Relaxed structures from a DFT study of gaseous HfCl4(PH3); name: tetrachloro(phosphine)hafnium

They can include metastable forms and fragments. An ion may have rearranged or come apart. Learned potentials proposed many of the starting structures.

The neutral form of HfCl4(PH3) (4 Cl, 3 H, 1 Hf and 1 P atoms, singlet), relaxed in ωB97X-D3(BJ):
9
pbc="F F F"
Hf 0.232 0.957 0.914
Cl 0.666 2.602 2.518
Cl -0.358 -0.842 2.305
Cl -1.508 1.972 -0.29
Cl 2.324 0.855 -0.15
P -0.255 -1.03 -0.988
H -0.086 -0.712 -2.346
H -1.537 -1.604 -1.04
H 0.522 -2.198 -0.922

The cation of HfCl4(PH3) (4 Cl, 3 H, 1 Hf and 1 P atoms, charge +1, doublet), relaxed in ωB97X-D3(BJ):
9
pbc="F F F"
Hf 0.02 1.28 0.948
Cl 0.094 3.121 2.298
Cl -0.12 -0.749 2.09
Cl -1.775 1.243 -0.539
Cl 1.896 1.022 -0.422
P -0.02 -1.179 -0.873
H 0.042 -0.806 -2.219
H -1.199 -1.907 -0.679
H 1.061 -2.024 -0.603

The anion of HfCl4(PH3) (4 Cl, 3 H, 1 Hf and 1 P atoms, charge -1, doublet), relaxed in ωB97X-D3(BJ):
9
pbc="F F F"
Hf 0.229 0.907 0.846
Cl -0.136 2.332 2.774
Cl 0.895 -1.032 2.176
Cl -1.27 2.17 -0.611
Cl 2.308 1.254 -0.376
P -0.351 -1.013 -0.877
H 0.469 -1.484 -1.95
H -1.519 -0.849 -1.646
H -0.625 -2.284 -0.335

The neutral form of HfCl3(PH3) (3 Cl, 3 H, 1 Hf and 1 P atoms, doublet), relaxed in ωB97X-D3(BJ):
8
pbc="F F F"
Hf -0.674 0.539 1.152
Cl -1.462 2.12 -0.42
Cl -2.354 -0.049 2.676
Cl 1.474 0.335 2.121
P 0.537 -0.521 -0.986
H -0.272 -0.849 -2.085
H 1.191 -1.749 -0.798
H 1.561 0.175 -1.661

The cation of HfCl3(PH3) (3 Cl, 3 H, 1 Hf and 1 P atoms, charge +1, singlet), relaxed in ωB97X-D3(BJ):
8
pbc="F F F"
Hf -0.665 0.781 0.984
Cl -1.461 2.451 -0.356
Cl -2.166 -0.76 1.75
Cl 1.112 1.278 2.329
P 0.589 -0.695 -0.871
H -0.238 -1.181 -1.894
H 1.219 -1.847 -0.381
H 1.61 -0.027 -1.561

The anion of HfCl3(PH3) (3 Cl, 3 H, 1 Hf and 1 P atoms, charge -1, triplet), relaxed in ωB97X-D3(BJ):
8
pbc="F F F"
Hf -0.448 0.672 0.952
Cl -1.738 2.476 -0.058
Cl -1.847 -0.798 2.3
Cl 1.453 1.51 2.226
P 0.433 -0.648 -0.906
H 0.124 -0.365 -2.282
H 0.184 -2.055 -1.06
H 1.839 -0.792 -1.172
